Relaxed structures from a DFT study of these cases:
- Ti on Ga's site with added H near the interface of amorphous Al2O3 on amorphous InGaZnO4
- Ti on Ga's site near the interface of amorphous Al2O3 on amorphous InGaZnO4

They can include metastable forms and reference structures, such as a clean host or a free molecule. Learned potentials proposed many of the starting structures, and made any amorphous part.

A periodic cell (Al52Ga19In20O158TiZn20, charge +1), relaxed in HSE06:
270
Lattice="11 0 0 0 11 0 0 0 25.6374" pbc="T T T"
O 7.573 9.464 0.223
O 0.256 9.905 0.232
Ga 8.304 3.748 0.297
In 2.589 3.952 0.489
O 5.697 7.197 0.645
Zn 6.911 0.228 0.653
Zn 3.534 0.546 0.661
In 9.401 9.069 1.044
Ga 5.689 5.313 1.062
O 8.988 5.318 1.077
In 10.955 6.129 1.136
In 3.578 7.519 1.062
O 1.389 7.707 1.116
O 5.839 3.224 1.174
O 3.838 5.395 1.298
O 3.062 2.208 1.643
O 9.076 2.676 1.612
Zn 10.986 2.885 1.607
O 3.335 9.823 1.601
O 0.393 0.956 1.725
Zn 1.456 9.64 1.815
O 0.919 4.468 2.186
O 5.829 0.292 2.343
O 9.652 7.53 2.521
O 8.803 10.563 2.486
Ga 5.811 2.114 2.57
O 6.385 5.571 2.857
Zn 8.448 5.794 2.922
Ga 10.368 0.292 3.078
O 4.294 7.705 3.072
Ga 2.848 2.017 3.437
Zn 8.852 2.858 3.512
O 0.407 9.722 3.487
In 4.267 9.881 3.477
O 1.065 6.713 3.714
O 7.154 2.078 3.84
O 4.602 2.675 3.892
Ga 10.746 7.974 3.944
Zn 4.994 4.683 3.961
Ga 1.348 4.873 3.963
In 7.373 10.91 4.119
O 2.921 0.362 4.178
O 9.323 4.546 4.258
Zn 2.884 7.116 4.256
In 6.023 7.333 4.273
O 1.661 3.012 4.384
O 6.025 9.386 4.417
O 10.12 1.456 4.484
O 3.216 5.183 4.579
O 7.893 6.896 5.019
Zn 1.6 10.171 5.022
O 2.958 8.823 5.13
Ga 5.726 2.42 5.492
O 6.168 4.231 5.538
O 8.732 10.08 5.506
Zn 0.129 2.958 5.665
O 10.629 8.124 5.742
O 6.553 0.876 5.938
O 0.857 4.914 5.894
In 8.293 5.008 5.957
O 5.052 6.851 6.115
In 2.781 4.033 6.356
In 9.766 0.547 6.477
O 4.158 2.374 6.622
In 8.654 8.231 6.556
Zn 0.287 6.553 6.718
O 0.822 10.747 6.722
In 3.852 8.29 6.933
O 9.744 2.61 7.042
Zn 2.739 0.927 7.072
O 1.515 2.542 7.195
Zn 5.704 5.4 7.288
O 4.15 10.383 7.278
O 9.406 6.313 7.376
O 1.724 7.702 7.629
In 6.391 10.805 7.654
O 7.452 4.437 7.782
O 7.065 8.803 7.798
Ga 0.806 9.319 7.907
O 3.994 4.546 8.037
O 8.447 0.428 8.144
In 8.097 2.559 8.524
Ga 4.415 2.64 8.562
O 6.097 1.882 8.674
O 10.131 9.066 8.663
In 0.24 3.021 8.803
Zn 8.582 5.504 9.018
O 4.182 8.321 9.048
O 3.328 1.129 9.091
Ga 3.893 10.218 9.165
O 5.87 6.114 9.264
O 1.965 9.766 9.357
O 10.978 1.1 9.546
Zn 2.185 7.678 9.627
In 6.306 8.131 9.624
O 9.448 3.792 9.65
O 5.711 10.37 9.747
Ga 4.371 5.245 9.817
O 1.651 3.935 10.013
In 9.386 10.921 9.977
Zn 1.676 0.522 10.14
O 8.307 7.052 10.224
Ga 9.962 7.913 10.158
O 4.44 3.449 10.331
O 0.466 6.934 10.425
Zn 6.167 1.184 10.562
O 8.102 1.484 10.586
O 3.214 6.402 10.705
Ga 2.836 3.057 11.223
O 9.742 9.376 11.318
In 1.07 5.287 11.614
O 2.174 1.434 11.717
In 9.173 2.807 11.775
O 5.872 8.549 11.935
O 3.37 9.319 11.882
Zn 7.574 6.266 12.004
Ti 4.259 7.408 11.977
O 5.243 1.211 12.224
O 5.503 6.11 12.238
O 10.944 3.626 12.297
O 8.133 4.512 12.407
Zn 4.97 10.334 12.443
O 2.798 4.317 12.526
O 10.121 1.05 12.8
Ga 0.933 1.29 13.063
Ga 9.784 8.96 13.123
O 8.291 7.774 13.21
Ga 2.233 9.173 13.324
Zn 4.368 4.862 13.419
O 0.551 8.28 13.425
O 3.363 7.294 13.475
O 0.476 5.63 13.626
Ga 5.941 2.014 13.688
O 7.79 2.166 13.756
Ga 6.676 8.431 13.766
O 1.538 10.784 13.941
O 5.878 3.819 14.002
Al 0.054 3.992 14.101
Al 7.753 4.048 14.065
O 6.232 10.18 14.084
O 1.021 2.534 14.351
O 9.495 9.932 14.627
Al 0.613 6.978 14.658
In 9.308 1.062 14.807
O 9.426 3.773 14.86
O 7.477 5.576 15.036
O 3.09 9.187 15.05
O 5.736 7.609 15.231
O 5.319 1.444 15.372
O 4.141 5.69 15.355
Al 3.664 7.491 15.359
O 10.195 7.238 15.64
O 1.987 6.753 15.68
Al 1.973 10.429 15.683
Al 6.183 10.926 15.685
O 3.086 3.403 15.846
Al 5.842 5.681 15.824
Al 1.419 2.525 16.095
O 0.672 4.274 16.066
Al 2.462 5.044 16.087
Al 8.626 6.492 16.081
Al 9.833 8.974 16.099
O 7.821 0.316 16.226
O 2.262 1.002 16.319
Al 4.606 2.755 16.419
O 8.183 8.252 16.372
O 0.483 9.653 16.374
O 10.54 1.869 16.471
Al 9.815 3.56 16.679
O 5.764 4.091 16.767
O 5.521 9.743 16.798
Al 6.511 8.216 16.936
O 8.927 5.131 17.201
O 8.082 2.796 17.259
O 3.942 7.662 17.292
O 6.665 6.387 17.357
Al 7.287 4.309 17.631
O 2.734 10.147 17.659
Al 7.9 1.142 17.787
O 4.306 1.932 17.934
O 2.505 5.223 17.854
Al 4.195 9.302 17.864
Al 2.641 1.058 18.147
O 1.544 2.586 18.06
Al 0.989 9.579 18.084
Al 2.73 6.874 18.355
O 10.327 3.512 18.5
O 10.185 9.092 18.54
Al 10.894 1.786 18.637
Al 1.149 4.307 18.646
O 1.373 7.946 18.571
O 6.486 0.524 18.652
O 6.717 8.485 18.717
O 0.886 0.203 18.824
O 9.333 0.803 18.751
O 0.115 5.748 18.898
Al 7.199 6.775 19.149
Al 9.456 5.048 19.213
O 7.46 4.744 19.334
O 8.938 6.834 19.319
Al 10.69 7.436 19.276
Al 5.121 1.504 19.476
O 4.543 9.342 19.639
Al 9.48 10.294 19.65
Al 6.377 9.96 19.8
O 3.345 0.875 19.878
O 3.467 6.733 19.953
O 1.879 4.245 20.346
O 0.457 1.913 20.439
O 5.951 6.385 20.358
O 5.984 2.801 20.458
O 7.994 10.161 20.502
Al 0.972 0.198 20.715
Al 4.848 7.76 20.748
Al 6.15 4.621 20.797
O 2.062 9.758 20.85
O 5.569 0.35 20.883
O 9.763 4.71 20.941
Al 3.752 10.466 20.95
O 0.1 7.478 21.002
Al 2.949 5.473 21.067
O 10.444 10.365 21.076
Al 1.297 2.999 21.473
O 6.198 8.786 21.454
O 4.374 4.57 21.648
Al 6.597 1.663 21.817
Al 0.052 5.782 21.805
Al 1.656 8.172 21.771
O 3.611 8.246 22.005
Al 7.59 9.618 22.132
O 8.259 2.346 22.248
O 1.819 6.284 22.15
O 7.184 4.852 22.308
Al 8.87 4.199 22.391
O 0.99 0.47 22.527
O 2.685 2.453 22.502
O 0.434 3.976 22.629
O 3.86 10.935 22.754
Al 4.141 3.357 22.916
Al 10.602 10.239 22.864
O 6.993 0.107 23.003
O 9.056 9.075 22.984
O 5.602 2.382 23.129
O 9.786 5.937 23.085
Al 2.458 0.849 23.301
O 0.761 8.857 23.271
O 5.037 6.462 23.608
Al 4.147 7.925 23.631
Al 6.579 5.762 23.711
Al 5.349 10.845 23.723
Al 9.282 7.461 23.754
Al 8.695 1.72 23.862
O 9.987 0.526 24.174
O 9.311 3.54 24.199
O 7.585 7.164 24.188
O 5.365 9.139 24.238
Al 0.1 3.921 24.32
O 4.062 3.473 24.683
O 2.832 8.061 24.766
O 2.132 0.524 24.958
Al 5.713 2.643 25.021
Al 1.04 8.396 25.004
O 6.693 4.616 25.106
O 5.192 0.809 25.224
O 7.5 1.958 25.175
O 1.004 5.115 25.218
O 10.268 7.658 25.221
Al 6.554 8.219 25.182
O 0.567 2.559 25.329
Al 0.425 0.735 25.487

A periodic cell (Al52Ga19In20O158TiZn20, charge +1), relaxed in HSE06:
270
Lattice="11 0 0 0 11 0 0 0 25.6374" pbc="T T T"
O 7.576 9.466 0.222
O 0.26 9.908 0.23
Ga 8.305 3.753 0.304
In 2.587 3.951 0.492
O 5.692 7.196 0.638
Zn 6.92 0.232 0.655
Zn 3.54 0.549 0.665
In 9.406 9.072 1.044
Ga 5.688 5.312 1.062
O 8.984 5.324 1.081
In 10.956 6.13 1.144
In 3.574 7.517 1.065
O 1.389 7.711 1.118
O 5.843 3.226 1.169
O 3.837 5.395 1.296
O 3.064 2.208 1.642
O 9.084 2.679 1.611
Zn 10.994 2.886 1.616
O 3.339 9.822 1.595
O 0.396 0.955 1.727
Zn 1.461 9.647 1.816
O 0.924 4.472 2.186
O 5.829 0.292 2.336
O 9.659 7.534 2.515
O 8.806 10.568 2.477
Ga 5.811 2.114 2.564
O 6.378 5.569 2.853
Zn 8.444 5.801 2.929
Ga 10.37 0.291 3.08
O 4.286 7.705 3.072
Ga 2.848 2.017 3.438
Zn 8.857 2.859 3.512
O 0.413 9.724 3.488
In 4.268 9.881 3.473
O 1.069 6.707 3.718
O 7.157 2.077 3.827
O 4.602 2.672 3.881
Ga 10.756 7.973 3.938
Zn 4.985 4.68 3.957
Ga 1.355 4.865 3.971
In 7.374 10.914 4.112
O 2.921 0.358 4.168
O 9.316 4.548 4.26
Zn 2.885 7.112 4.268
In 6.012 7.331 4.268
O 1.646 3.004 4.368
O 6.027 9.386 4.411
O 10.118 1.454 4.485
O 3.213 5.176 4.586
O 7.89 6.894 4.986
Zn 1.606 10.171 5.028
O 2.965 8.824 5.135
Ga 5.719 2.417 5.487
O 6.158 4.23 5.528
O 8.744 10.078 5.484
Zn 0.144 2.947 5.672
O 10.627 8.117 5.734
O 6.576 0.886 5.933
O 0.863 4.906 5.904
In 8.255 5.006 5.942
O 5.05 6.842 6.109
In 2.796 4.049 6.397
In 9.771 0.534 6.474
In 8.646 8.229 6.519
O 4.16 2.347 6.601
Zn 0.269 6.544 6.704
O 0.828 10.742 6.728
In 3.866 8.285 6.933
Zn 2.762 0.939 7.076
O 9.76 2.589 7.053
O 1.52 2.532 7.193
Zn 5.643 5.364 7.311
O 4.168 10.376 7.29
O 9.379 6.319 7.361
O 1.725 7.702 7.613
In 6.383 10.823 7.65
O 7.45 4.401 7.766
O 7.06 8.821 7.754
Ga 0.823 9.324 7.923
O 8.446 0.416 8.145
O 4.004 4.502 8.06
In 8.095 2.543 8.516
Ga 4.423 2.689 8.563
O 6.088 1.865 8.674
O 10.145 9.074 8.669
In 0.232 3.007 8.792
Zn 8.556 5.499 8.993
O 3.349 1.141 9.104
O 4.195 8.311 9.058
O 5.928 6.109 9.195
Ga 3.9 10.215 9.169
O 1.988 9.761 9.368
O 10.973 1.096 9.565
O 9.438 3.791 9.649
Zn 2.201 7.588 9.562
In 6.323 8.122 9.562
O 5.717 10.338 9.787
O 1.642 3.888 10.017
In 9.38 10.915 9.978
Zn 1.684 0.532 10.123
Ga 9.973 7.908 10.143
Ga 4.67 5.266 10.211
O 8.306 7.067 10.204
O 4.502 3.419 10.381
O 0.461 6.906 10.397
Zn 6.149 1.191 10.563
O 8.092 1.479 10.591
O 3.198 6.406 10.727
Ga 2.853 3.038 11.201
O 9.742 9.365 11.317
In 1.087 5.269 11.588
O 2.183 1.42 11.723
In 9.167 2.824 11.753
O 5.445 5.948 11.901
O 3.359 9.299 11.931
Zn 7.559 6.272 11.95
Ti 4.204 7.469 11.954
O 5.861 8.466 12.028
O 5.253 1.183 12.247
O 10.94 3.622 12.296
O 8.128 4.529 12.404
O 2.803 4.299 12.51
Zn 5.013 10.309 12.478
O 10.11 1.067 12.805
Ga 0.92 1.335 13.051
Ga 9.769 8.947 13.113
O 8.289 7.75 13.211
Ga 2.171 9.251 13.328
Zn 4.337 4.888 13.431
O 0.556 8.284 13.415
O 3.506 7.193 13.495
O 0.49 5.637 13.605
Ga 5.932 2.037 13.692
O 7.78 2.188 13.777
Ga 6.699 8.422 13.823
O 5.865 3.849 13.983
O 1.508 10.831 13.971
Al 0.05 4.007 14.092
Al 7.753 4.064 14.062
O 6.255 10.175 14.11
O 1.031 2.562 14.35
Al 0.617 6.976 14.648
O 9.487 9.926 14.612
In 9.304 1.065 14.803
O 9.428 3.805 14.86
O 7.466 5.585 15.041
O 3.059 9.167 15.015
O 5.737 7.604 15.258
O 5.325 1.453 15.379
O 4.148 5.68 15.4
Al 3.675 7.484 15.373
O 10.197 7.239 15.626
O 1.995 6.75 15.66
Al 1.973 10.431 15.707
Al 6.192 10.937 15.702
O 3.086 3.405 15.856
Al 5.845 5.673 15.857
Al 1.416 2.53 16.096
O 0.671 4.285 16.081
Al 2.461 5.045 16.1
Al 8.633 6.486 16.075
Al 9.83 8.974 16.083
O 7.834 0.312 16.236
O 2.263 1.01 16.326
Al 4.604 2.755 16.431
O 8.183 8.246 16.366
O 0.473 9.654 16.378
O 10.542 1.877 16.458
Al 9.822 3.568 16.677
O 5.776 4.079 16.78
O 5.52 9.745 16.803
Al 6.515 8.216 16.951
O 8.926 5.135 17.205
O 8.094 2.794 17.262
O 3.935 7.67 17.296
O 6.66 6.387 17.377
Al 7.297 4.299 17.645
O 2.727 10.139 17.636
Al 7.91 1.143 17.795
O 4.305 1.931 17.942
O 2.505 5.231 17.863
Al 4.194 9.308 17.872
O 1.542 2.591 18.066
Al 0.979 9.578 18.092
Al 2.638 1.064 18.154
Al 2.732 6.879 18.368
O 10.327 3.514 18.503
O 1.373 7.948 18.576
O 10.187 9.094 18.559
O 6.491 0.525 18.652
Al 10.898 1.792 18.651
Al 1.147 4.312 18.651
O 6.727 8.489 18.724
O 0.895 0.207 18.826
O 9.343 0.805 18.758
O 0.113 5.752 18.9
Al 9.458 5.049 19.224
Al 7.203 6.776 19.16
O 7.469 4.739 19.345
O 8.939 6.834 19.331
Al 10.69 7.438 19.288
Al 5.123 1.502 19.482
O 4.544 9.342 19.64
Al 9.482 10.298 19.662
Al 6.38 9.962 19.808
O 3.346 0.867 19.88
O 3.471 6.736 19.961
O 0.462 1.915 20.445
O 1.878 4.25 20.35
O 5.953 6.383 20.363
O 5.988 2.798 20.46
O 7.995 10.171 20.51
Al 0.977 0.199 20.722
Al 6.152 4.618 20.803
Al 4.853 7.759 20.758
O 2.062 9.755 20.849
O 5.57 0.349 20.885
O 9.772 4.707 20.949
O 0.104 7.476 21.01
Al 3.752 10.46 20.958
Al 2.952 5.474 21.073
O 10.448 10.371 21.083
Al 1.301 3.002 21.479
O 6.204 8.787 21.453
O 4.377 4.567 21.646
Al 6.602 1.661 21.822
Al 0.059 5.78 21.816
Al 1.658 8.174 21.778
O 3.616 8.259 22.007
Al 7.593 9.62 22.14
O 1.827 6.288 22.157
O 8.263 2.346 22.251
O 7.187 4.853 22.311
Al 8.872 4.201 22.397
O 0.997 0.472 22.531
O 2.69 2.455 22.502
O 0.444 3.982 22.636
O 3.862 10.938 22.757
Al 4.144 3.359 22.919
Al 10.607 10.243 22.872
O 6.991 0.107 23.005
O 9.06 9.077 22.987
O 5.606 2.386 23.13
O 9.786 5.938 23.088
Al 2.462 0.853 23.306
O 0.764 8.861 23.274
O 5.037 6.463 23.591
Al 4.148 7.926 23.634
Al 6.58 5.765 23.712
Al 5.35 10.846 23.728
Al 9.283 7.463 23.757
Al 8.702 1.727 23.867
O 9.992 0.531 24.176
O 9.315 3.543 24.201
O 7.585 7.168 24.187
O 5.367 9.14 24.239
Al 0.103 3.924 24.327
O 4.063 3.475 24.683
O 2.832 8.057 24.765
O 2.136 0.527 24.962
Al 5.716 2.645 25.022
Al 1.041 8.396 25.008
O 6.694 4.619 25.104
O 5.196 0.813 25.224
O 7.504 1.961 25.176
O 1.005 5.122 25.221
O 10.27 7.659 25.222
Al 6.556 8.223 25.185
O 0.572 2.562 25.332
Al 0.43 0.738 25.492

A periodic cell (Al52Ga19In20O158TiZn20, net moment 1 μB), relaxed in HSE06:
270
Lattice="11 0 0 0 11 0 0 0 25.6374" pbc="T T T"
O 7.579 9.468 0.208
O 0.27 9.908 0.205
Ga 8.302 3.759 0.296
In 2.579 3.952 0.484
O 5.685 7.188 0.612
Zn 6.94 0.239 0.665
Zn 3.551 0.554 0.674
In 9.411 9.079 1.034
Ga 5.682 5.307 1.055
O 8.973 5.332 1.069
In 3.569 7.518 1.064
O 1.387 7.713 1.109
O 5.834 3.23 1.156
In 10.951 6.132 1.152
O 3.831 5.397 1.276
O 3.061 2.216 1.637
O 9.086 2.684 1.594
Zn 10.995 2.884 1.614
O 3.339 9.819 1.581
O 0.393 0.952 1.711
Zn 1.46 9.653 1.808
O 0.926 4.473 2.173
O 5.819 0.302 2.321
O 8.795 10.586 2.439
O 9.66 7.54 2.502
Ga 5.802 2.124 2.559
O 6.37 5.565 2.837
Zn 8.436 5.812 2.928
Ga 10.361 0.293 3.067
O 4.277 7.701 3.063
Ga 2.838 2.027 3.435
Zn 8.859 2.864 3.502
O 0.406 9.728 3.473
In 4.257 9.881 3.47
O 1.065 6.71 3.695
O 7.157 2.087 3.807
O 4.593 2.679 3.874
Ga 10.752 7.977 3.931
Zn 4.978 4.689 3.957
Ga 1.346 4.87 3.966
O 2.907 0.361 4.146
In 7.363 10.925 4.096
O 9.328 4.554 4.24
Zn 2.878 7.116 4.271
In 6.007 7.332 4.262
O 1.626 3.009 4.354
O 6.024 9.387 4.386
O 10.113 1.464 4.46
O 3.204 5.181 4.581
O 7.896 6.889 4.953
Zn 1.597 10.181 5.025
O 2.962 8.835 5.123
O 8.746 10.082 5.443
Ga 5.7 2.428 5.486
O 6.154 4.236 5.517
Zn 0.138 2.964 5.669
O 10.628 8.127 5.726
O 6.542 0.885 5.907
O 0.859 4.924 5.897
In 8.264 5.004 5.93
O 5.042 6.849 6.101
In 9.766 0.541 6.447
In 2.788 4.081 6.415
In 8.634 8.236 6.492
O 4.143 2.369 6.603
Zn 0.263 6.558 6.714
O 0.828 10.758 6.728
In 3.861 8.298 6.93
O 9.749 2.603 7.034
Zn 2.738 0.954 7.085
O 1.51 2.555 7.193
Zn 5.65 5.379 7.302
O 9.371 6.33 7.349
O 4.149 10.395 7.298
O 1.724 7.715 7.613
In 6.361 10.836 7.639
O 7.042 8.835 7.724
O 7.439 4.41 7.753
Ga 0.82 9.336 7.923
O 8.431 0.427 8.112
O 4.011 4.523 8.079
In 8.084 2.547 8.487
Ga 4.416 2.697 8.561
O 6.077 1.864 8.662
O 10.141 9.082 8.676
In 0.225 3.019 8.794
Zn 8.543 5.511 8.978
O 3.325 1.168 9.12
O 4.186 8.321 9.062
O 5.939 6.122 9.193
Ga 3.884 10.232 9.178
O 1.976 9.78 9.38
In 6.331 8.14 9.545
O 10.94 1.129 9.62
O 9.416 3.793 9.636
Zn 2.216 7.616 9.564
O 5.688 10.353 9.814
In 9.357 10.89 9.939
O 1.671 3.885 10.002
Zn 1.655 0.545 10.143
Ga 9.982 7.909 10.15
Ga 4.671 5.27 10.187
O 8.319 7.061 10.215
O 4.526 3.419 10.385
O 0.487 6.928 10.409
Zn 6.135 1.204 10.561
O 8.079 1.46 10.59
O 3.202 6.407 10.733
Ga 2.873 3.025 11.187
O 9.767 9.367 11.33
In 1.156 5.296 11.56
In 9.166 2.822 11.695
O 2.185 1.424 11.75
O 5.452 5.949 11.897
Zn 7.559 6.255 11.936
Ti 4.213 7.466 11.968
O 3.355 9.293 11.95
O 5.854 8.469 12.07
O 10.938 3.656 12.2
O 5.26 1.19 12.267
O 8.148 4.516 12.419
O 2.821 4.285 12.502
Zn 5.031 10.31 12.461
O 10.13 1.143 12.859
Ga 0.946 1.366 13.099
Ga 9.769 8.919 13.111
O 8.29 7.73 13.225
Ga 2.166 9.262 13.338
Zn 4.349 4.889 13.419
O 0.566 8.274 13.437
O 3.512 7.176 13.508
O 0.539 5.614 13.623
Ga 5.937 2.039 13.713
O 7.782 2.197 13.846
Ga 6.702 8.418 13.833
Al 10.989 3.999 13.944
O 5.868 3.853 13.99
O 1.504 10.844 13.998
Al 7.762 4.061 14.076
O 6.272 10.176 14.122
O 1.035 2.659 14.368
O 9.492 9.91 14.606
Al 0.635 6.96 14.66
In 9.302 1.046 14.821
O 9.47 3.869 14.866
O 3.046 9.158 15.027
O 7.464 5.573 15.057
O 5.739 7.6 15.271
O 5.328 1.446 15.399
O 4.155 5.673 15.415
Al 3.681 7.477 15.379
O 10.206 7.222 15.626
O 2.002 6.732 15.685
Al 1.97 10.424 15.729
Al 6.201 10.932 15.712
O 3.086 3.396 15.882
Al 5.847 5.662 15.873
Al 1.402 2.536 16.128
Al 2.495 5.042 16.142
Al 8.644 6.467 16.078
Al 9.831 8.959 16.074
O 7.845 0.281 16.257
O 2.252 1.01 16.333
O 10.54 1.876 16.427
O 0.707 4.273 16.37
O 8.191 8.226 16.373
O 0.465 9.647 16.395
Al 4.603 2.742 16.45
Al 9.851 3.569 16.69
O 5.775 4.066 16.796
O 5.525 9.743 16.811
Al 6.517 8.207 16.956
O 8.096 2.775 17.248
O 8.92 5.121 17.216
O 3.945 7.677 17.302
O 6.652 6.381 17.389
O 2.723 10.136 17.642
Al 7.303 4.275 17.651
Al 7.919 1.131 17.804
O 2.583 5.236 17.9
Al 4.198 9.313 17.878
O 4.3 1.911 17.956
O 1.538 2.547 18.115
Al 0.972 9.566 18.109
Al 2.632 1.048 18.172
Al 2.754 6.888 18.383
O 10.296 3.482 18.535
Al 1.124 4.323 18.521
O 1.379 7.937 18.579
O 10.188 9.076 18.578
O 6.496 0.518 18.659
Al 10.903 1.788 18.718
O 6.74 8.486 18.727
O 9.349 0.795 18.77
O 0.887 0.187 18.855
O 0.092 5.747 18.851
Al 9.457 5.033 19.231
Al 7.203 6.768 19.16
O 7.466 4.718 19.349
O 8.934 6.819 19.349
Al 10.687 7.418 19.285
Al 5.121 1.481 19.493
O 4.553 9.333 19.643
Al 9.488 10.286 19.674
Al 6.386 9.953 19.813
O 3.349 0.838 19.894
O 3.476 6.754 19.982
O 1.84 4.271 20.312
O 5.954 6.372 20.36
O 0.451 1.89 20.491
O 5.987 2.783 20.458
O 8 10.168 20.518
Al 0.98 0.177 20.747
Al 6.149 4.605 20.794
Al 4.864 7.75 20.772
O 2.055 9.731 20.845
O 5.578 0.333 20.892
O 9.779 4.697 20.953
Al 2.942 5.459 21.046
O 0.114 7.447 21.003
Al 3.75 10.424 20.976
O 10.446 10.355 21.1
Al 1.306 3.026 21.453
O 6.218 8.773 21.454
O 4.367 4.55 21.619
Al 6.603 1.651 21.822
Al 0.074 5.763 21.82
Al 1.661 8.157 21.776
O 3.63 8.296 22.007
Al 7.597 9.616 22.147
O 8.261 2.341 22.245
O 1.848 6.286 22.159
O 7.183 4.847 22.302
Al 8.866 4.199 22.393
O 2.685 2.45 22.479
O 1.01 0.427 22.553
O 0.468 3.994 22.635
O 3.867 10.942 22.763
Al 4.139 3.353 22.904
Al 10.608 10.225 22.887
O 6.995 0.103 23.009
O 9.06 9.069 22.995
O 5.604 2.384 23.121
O 9.79 5.932 23.086
Al 2.469 0.86 23.309
O 0.757 8.829 23.269
O 5.035 6.463 23.543
Al 4.152 7.927 23.632
Al 6.574 5.763 23.7
Al 5.353 10.846 23.735
Al 9.284 7.453 23.759
Al 8.704 1.727 23.863
O 9.99 0.53 24.172
O 9.317 3.543 24.184
O 7.582 7.163 24.177
O 5.371 9.137 24.235
Al 0.102 3.933 24.321
O 4.055 3.473 24.667
O 2.834 8.05 24.757
O 2.149 0.547 24.966
Al 5.713 2.648 25.013
Al 1.043 8.383 25.005
O 6.687 4.615 25.085
O 5.2 0.817 25.221
O 7.504 1.966 25.167
O 0.998 5.133 25.215
O 10.267 7.656 25.221
Al 6.561 8.223 25.181
O 0.571 2.569 25.32
Al 0.437 0.742 25.484
